Relaxed crystal structures

Pt32N (Pm-3m), no spin, relaxed in r2SCAN:
{"group": "Pm-3m", "cell": {"a": 7.933}, "sites": [["N", "1a", 0, 0, 0], ["Pt", "6e", 0.2614, 0, 0], ["Pt", "8g", 0.2528, 0.2528, 0.2528], ["Pt", "12h", 0.253, 0.5, 0], ["Pt", "6f", 0.2506, 0.5, 0.5]]}

Pt3Si (C2/m), relaxed in revTPSS:
{"group": "C2/m", "cell": {"a": 7.72, "b": 7.757, "c": 5.384, "beta": 133.88}, "sites": [["Pt", "4g", 0, 0.188, 0], ["Pt", "4h", 0, 0.2721, 0.5], ["Pt", "4i", 0.2841, 0, 0.6279], ["Si", "4i", 0.2787, 0, 0.0597]]}
